Relaxed structures: In0.4375Ga0.5625As/In0.1875Al0.8125As0.6875Sb0.3125 on In0.82Al0.18As(001)

Each layer is strained to the substrate's lattice, and an alloy is one quasirandom cell.

Bulk In0.1875Al0.8125As0.6875Sb0.3125, strained in its (001) plane (13 Al, 11 As, 3 In and 5 Sb atoms), relaxed in r2SCAN+rVV10:
32
Lattice="8.4994 0 0 0 8.4994 0 0 0 11.5369" pbc="T T T"
Al 0 4.36 0.819
In 0.102 8.389 0.77
Al 4.256 4.277 0.92
Al 4.13 8.476 0.879
As 2.12 4.273 2.233
As 6.385 4.284 2.242
As 2.187 8.491 2.365
Sb 6.315 8.49 2.35
Al 2.139 2.156 3.625
Al 2.156 6.355 3.639
Al 6.368 2.266 3.716
Al 6.357 6.253 3.729
As 0.025 6.278 4.935
As 0.035 2.227 4.963
As 4.235 6.359 5.037
As 4.22 2.141 5.067
Al 0.098 4.268 6.352
Al 4.149 4.28 6.38
Al 4.252 8.461 6.433
In 8.486 8.487 6.403
As 2.115 4.368 7.75
Sb 6.377 4.26 7.831
As 2.205 8.383 7.84
As 6.288 8.463 7.91
In 2.158 2.16 9.182
Al 6.338 2.028 9.275
Al 2.058 6.337 9.259
Al 6.445 6.439 9.373
As 0.036 6.275 10.732
Sb 8.445 2.208 10.817
Sb 4.213 6.364 10.836
Sb 4.298 2.131 10.928

A superlattice of the two layers (20 Al, 42 As, 14 Ga, 14 In and 6 Sb atoms), relaxed in r2SCAN:
96
Lattice="8.4994 0 0 0 8.4994 0 0 0 34.3152" pbc="T T T"
In 0.009 4.265 0.716
Ga 4.245 4.259 0.699
Ga 4.269 8.495 0.671
In 8.483 8.494 0.659
As 6.264 4.245 2.143
As 2.239 4.327 2.121
As 2.22 8.423 2.089
As 6.282 0.014 2.156
Ga 6.316 2.147 3.525
Ga 2.186 6.37 3.496
Ga 6.322 6.362 3.489
In 2.175 2.127 3.567
As 8.498 6.297 4.775
As 8.379 2.217 4.905
As 4.259 6.383 4.914
As 4.367 2.12 5.043
Ga 4.283 4.29 6.305
Ga 8.457 4.297 6.272
Ga 4.294 8.461 6.324
In 8.46 8.466 6.305
As 2.129 4.254 7.586
As 2.233 0.004 7.672
As 6.36 4.359 7.704
As 6.269 8.394 7.792
In 6.323 2.145 9.198
In 2.19 2.15 9.194
In 2.18 6.357 9.185
Ga 6.32 6.358 9.189
As 8.389 6.378 10.528
As 0.005 2.12 10.652
As 4.363 6.362 10.727
As 4.259 2.129 10.848
Ga 4.297 4.284 12.133
In 8.446 4.291 12.117
In 8.46 8.455 12.134
Ga 4.291 8.456 12.161
As 2.226 4.369 13.464
As 2.216 8.379 13.537
As 6.264 4.253 13.635
As 6.284 8.495 13.667
In 2.169 2.162 14.905
Ga 2.183 6.332 14.946
Ga 6.311 2.143 15.006
Ga 6.316 6.356 15.005
As 8.424 2.24 16.318
As 0.019 6.256 16.262
As 4.224 6.357 16.414
As 4.303 2.138 16.469
In 0.067 8.484 17.693
Al 4.168 8.49 17.737
Al 4.248 4.255 17.796
Al 8.492 4.256 17.767
As 2.132 4.241 19.141
As 2.211 0.007 19.227
As 6.361 4.253 19.157
Sb 6.296 0 19.278
Al 2.161 2.142 20.549
Al 2.155 6.357 20.52
Al 6.353 6.24 20.63
Al 6.345 2.262 20.659
As 0.028 6.276 21.842
As 0.038 2.222 21.881
As 4.215 2.134 22.026
As 4.229 6.358 21.952
Al 0.099 4.268 23.273
Al 4.147 4.286 23.32
In 8.487 8.482 23.333
Al 4.249 8.45 23.382
As 2.108 4.371 24.688
Sb 6.383 4.263 24.774
As 2.2 8.381 24.789
As 6.292 8.459 24.861
In 2.154 2.165 26.137
Al 6.342 2.029 26.233
Al 2.054 6.333 26.213
Al 6.452 6.437 26.334
As 0.041 6.28 27.707
Sb 8.446 2.207 27.792
Sb 4.211 6.359 27.795
Sb 4.296 2.14 27.889
Al 0.004 4.365 29.338
In 0.113 8.39 29.303
Al 4.259 4.281 29.439
Al 4.119 8.475 29.371
As 2.124 4.28 30.765
As 6.389 4.292 30.771
Sb 6.293 8.485 30.847
As 2.212 8.488 30.904
Al 2.154 2.166 32.168
Al 6.364 2.254 32.224
Al 2.177 6.35 32.2
Al 6.346 6.269 32.26
As 0.017 6.354 33.449
As 0.022 2.157 33.46
As 4.244 2.168 33.605
As 4.257 6.342 33.627
